Relaxed surfaces of Ta19Nb4Pb2 (I4/m)

Miller indices refer to the conventional cell with roughly a = 7.4 Å, c = 16.6 Å. A slab's termination, or an adsorbate's site, needn't be the most stable one. Unless it was free, the lattice is the bulk crystal's, which may come from another functional.

A (103) slab (12 Nb, 6 Pb and 57 Ta atoms), relaxed in r2SCAN with the first 30 atoms held:
75
Lattice="7.4384 0 0 -3.7192 13.946 0 0 0 28.2304" pbc="T T F"
Ta 6.623 2.96 11.834
Ta -1.397 5.681 11.775
Pb 0 0.116 11.912
Ta -2.227 8.432 11.855
Nb -2.922 11.131 11.926
Ta 2.322 1.755 12.738
Ta 0.751 7.251 12.741
Ta 0 10.038 12.746
Ta 1.397 4.376 12.753
Ta -0.751 12.826 12.75
Pb 3.719 6.015 13.579
Nb 2.922 8.946 13.565
Ta 2.227 11.645 13.636
Ta 5.116 0.449 13.717
Ta 4.535 3.171 13.657
Ta 0 2.093 14.548
Ta -0.751 4.864 14.531
Nb -1.366 7.701 14.499
Ta -2.227 10.443 14.537
Ta -2.903 13.19 14.62
Ta 2.903 0.935 15.333
Ta 2.227 3.683 15.416
Ta 0.751 9.262 15.423
Ta 0 12.033 15.406
Nb 1.366 6.425 15.455
Ta 2.322 13.676 16.237
Ta 5.211 2.481 16.318
Ta 2.903 10.955 16.297
Nb 4.516 5.18 16.389
Pb 3.719 8.111 16.375
Pb -0.003 5.953 7.359
Nb 0.904 2.99 7.779
Ta 2.866 4.728 8.411
Ta 2.292 7.601 8.418
Ta 3.739 2.004 8.501
Ta 0.855 13.224 8.55
Ta 1.333 10.17 8.559
Pb 3.784 11.965 8.792
Nb 6.634 1.01 9.092
Ta 5.952 3.695 9.196
Ta 5.067 6.383 9.217
Ta 4.461 9.096 9.317
Nb -1.39 13.673 9.914
Ta -0.063 8.075 10.026
Ta 0.778 5.19 10.137
Ta -0.804 10.861 10.114
Ta 1.504 2.424 10.197
Ta 2.923 6.845 10.887
Ta 4.496 1.26 10.989
Ta 3.752 4.029 10.991
Ta 2.214 9.609 10.986
Nb 1.431 12.372 10.974
Ta 0.735 1.338 17.179
Ta -0.003 4.128 17.16
Ta -0.781 6.885 17.199
Ta -1.43 9.73 17.247
Ta -2.259 12.444 17.221
Ta 2.226 5.74 18.01
Ta 1.396 8.474 18.102
Ta 0.761 11.25 18.082
Nb 2.956 3.016 18.18
Pb 3.734 0.156 18.263
Ta 3.724 10.049 18.937
Ta 3.036 12.819 18.918
Nb 6.089 1.784 18.979
Ta 5.222 4.527 18.98
Ta 4.491 7.163 19.135
Nb 1.16 0.731 19.736
Ta 0.687 3.462 19.725
Ta -1.562 11.612 19.695
Ta 0.016 6.145 19.76
Ta -0.769 8.946 19.818
Ta 1.45 10.389 20.426
Ta 2.869 5.038 20.467
Ta 2.135 7.72 20.537

A (112) slab (12 Nb, 6 Pb and 57 Ta atoms), relaxed in r2SCAN:
75
Lattice="9.8825 0 0 0 10.5195 0 0 0 29.1564" pbc="T T F"
Ta 9.569 9.677 7.845
Nb 1.554 1.1 7.894
Ta 7.058 0.143 8.587
Ta 9.076 2.101 8.631
Ta 5.203 8.47 8.585
Pb 8.388 5.405 8.866
Nb 0.634 7.623 9.282
Ta 2.493 9.615 9.319
Ta 4.462 1.054 9.35
Ta 6.501 3.117 9.384
Ta 7.87 8.442 10.031
Ta 4.115 4.222 10.094
Ta 1.933 2.16 10.235
Ta 5.881 6.322 10.226
Ta 9.859 0.05 10.325
Pb 1.464 5.239 10.891
Ta 3.433 7.471 10.88
Ta 5.352 9.479 10.965
Ta 7.299 1.058 11.116
Nb 9.277 3.154 11.087
Ta 4.768 2.222 11.841
Ta 6.771 4.226 11.901
Nb 8.714 6.362 11.942
Ta 0.863 8.405 11.901
Ta 2.816 0.005 11.959
Ta 4.264 5.263 12.763
Ta 6.22 7.362 12.76
Nb 8.237 9.429 12.757
Ta 0.297 1.075 12.886
Ta 2.292 3.114 12.882
Ta 3.645 8.278 13.628
Pb 5.579 0.02 13.662
Nb 7.643 2.214 13.725
Ta 9.613 4.225 13.7
Ta 1.694 6.293 13.75
Ta 1.259 9.433 14.521
Ta 3.025 1.087 14.635
Ta 5.087 3.19 14.587
Ta 7.083 5.26 14.578
Ta 9.079 7.329 14.569
Ta 2.59 4.227 15.406
Nb 6.523 8.305 15.432
Ta 0.639 2.242 15.528
Ta 4.554 6.294 15.457
Pb 8.587 10.499 15.494
Ta 1.992 7.405 16.274
Ta 3.986 9.445 16.27
Nb 5.929 1.091 16.4
Ta 7.946 3.158 16.397
Ta 0.02 5.257 16.393
Nb 5.453 4.158 17.215
Ta 1.467 10.514 17.197
Ta 3.421 2.115 17.255
Ta 7.395 6.293 17.255
Ta 9.399 8.298 17.316
Ta 6.867 9.461 18.04
Nb 4.889 7.365 18.069
Ta 8.814 1.04 18.192
Ta 0.851 3.048 18.277
Pb 2.819 5.281 18.265
Ta 4.307 10.469 18.831
Ta 8.285 4.197 18.931
Ta 2.35 8.36 18.921
Ta 6.297 2.077 19.126
Ta 0.169 6.298 19.062
Ta 1.791 0.905 19.838
Ta 7.665 7.402 19.772
Ta 9.704 9.465 19.806
Nb 3.65 2.897 19.875
Pb 5.778 5.115 20.29
Ta 5.09 8.418 20.526
Ta 8.963 2.05 20.572
Ta 7.108 10.377 20.57
Ta 4.597 0.842 21.312
Nb 2.73 9.42 21.263

A (312) slab (20 Nb, 10 Pb and 95 Ta atoms), relaxed in r2SCAN with the first 51 atoms held:
125
Lattice="9.8825 0 0 -1.3152 20.6861 0 0 0 27.4875" pbc="T T F"
Ta 1.69 1.038 11.484
Ta 9.387 5.036 11.55
Ta 1.98 3.792 11.77
Ta -0.205 7.79 11.836
Ta 7.315 12.108 11.913
Ta 2.953 20.322 11.892
Ta 5.13 16.105 11.979
Ta 4.543 2.457 12.347
Ta 2.309 6.59 12.337
Pb 0.005 10.702 12.319
Ta 7.704 14.879 12.34
Ta 5.47 19.011 12.33
Nb 4.869 5.324 12.664
Ta 7.083 1.159 12.792
Nb 2.67 9.319 12.78
Nb 0.298 13.686 12.804
Nb 7.982 17.681 12.92
Ta 5.147 8.126 13.244
Ta 0.659 16.415 13.247
Ta 8.308 20.548 13.237
Ta 7.381 3.994 13.254
Pb 2.964 12.303 13.265
Ta 7.721 6.899 13.605
Ta 0.015 2.683 13.692
Ta 5.536 10.897 13.672
Ta 3.174 15.215 13.748
Ta 0.989 19.213 13.814
Ta 3.464 17.969 14.034
Ta 2.594 1.281 14.101
Ta 0.232 5.599 14.177
Ta 7.929 9.597 14.243
Ta 5.752 13.813 14.157
Ta 5.109 0.081 14.601
Pb 2.804 4.193 14.584
Ta 0.621 8.37 14.604
Ta 8.269 12.502 14.595
Ta 6.027 16.635 14.611
Nb 6.354 19.502 14.929
Nb 5.469 2.81 15.045
Nb 3.098 7.177 15.068
Ta 8.567 15.337 15.056
Nb 0.899 11.172 15.184
Ta 7.947 1.617 15.509
Pb 5.763 5.794 15.529
Ta 3.459 9.906 15.512
Ta 1.225 14.039 15.502
Ta -1.017 18.171 15.518
Ta 0.638 0.391 15.87
Ta 8.335 4.388 15.936
Ta 5.973 8.706 16.012
Ta 1.5 16.86 15.956
Ta 0.932 8.624 7.678
Ta 3.396 7.376 8.074
Ta 1.24 11.33 8.05
Nb 3.663 10.051 8.401
Nb 5.901 6.198 8.47
Ta 1.58 14.258 8.518
Pb 8.584 4.525 8.644
Ta 6.244 8.807 8.803
Ta 4.03 12.851 8.859
Ta 2.102 16.998 8.914
Ta 8.793 7.508 9.239
Ta 1.339 3.175 9.324
Ta 6.47 11.528 9.293
Ta 4.321 15.619 9.302
Ta 2.293 20.081 9.299
Ta 9.029 10.202 9.472
Ta 1.407 6.186 9.635
Ta 6.882 14.265 9.685
Ta 4.472 18.562 9.729
Ta 3.843 2.024 9.814
Pb 7.102 17.202 9.832
Ta 3.926 4.887 10.031
Ta 6.216 0.663 10.126
Ta -0.505 13.075 10.072
Ta 1.73 9.006 10.159
Nb -0.105 15.786 10.399
Nb 2.008 11.865 10.497
Nb 6.454 3.509 10.607
Ta 4.271 7.703 10.596
Nb 7.297 20.212 10.642
Pb 0.119 18.817 10.9
Ta 9.04 2.264 11.005
Ta 6.81 6.381 10.964
Ta 4.56 10.51 11.017
Ta 2.357 14.628 11.05
Ta 7.112 9.21 11.45
Ta 4.926 13.38 11.393
Ta 2.693 17.434 11.475
Ta 3.777 12.729 16.029
Ta 6.262 11.474 16.337
Ta 0.865 3.106 16.412
Ta 8.546 7.29 16.399
Ta 4.147 15.434 16.433
Ta 1.747 19.838 16.475
Ta 3.44 1.94 16.835
Ta 1.241 5.978 16.829
Ta 8.818 10.108 16.898
Ta 6.605 14.212 16.872
Pb 4.211 18.329 17.021
Ta 1.481 8.8 17.238
Nb 6.974 17.011 17.195
Nb 5.962 0.724 17.265
Nb -0.689 12.981 17.287
Nb 3.717 4.756 17.481
Ta 6.32 3.386 17.691
Ta -0.543 15.738 17.659
Ta 4.035 7.565 17.832
Ta 1.824 11.618 17.838
Ta 1.952 14.553 17.96
Ta -0.025 18.35 17.965
Pb 7.299 19.948 18.004
Ta 8.788 2.23 18.124
Ta 4.338 10.372 18.129
Ta 6.697 6.167 18.3
Ta 1.494 0.779 18.368
Ta 9.182 4.987 18.535
Ta 4.379 13.271 18.519
Ta 6.915 8.845 18.559
Ta 1.592 3.535 18.923
Ta -0.416 7.729 19.021
Pb 7.041 11.88 19.229
Nb 2.084 6.423 19.347
Nb -0.145 10.347 19.402
Ta 2.352 9.243 19.694
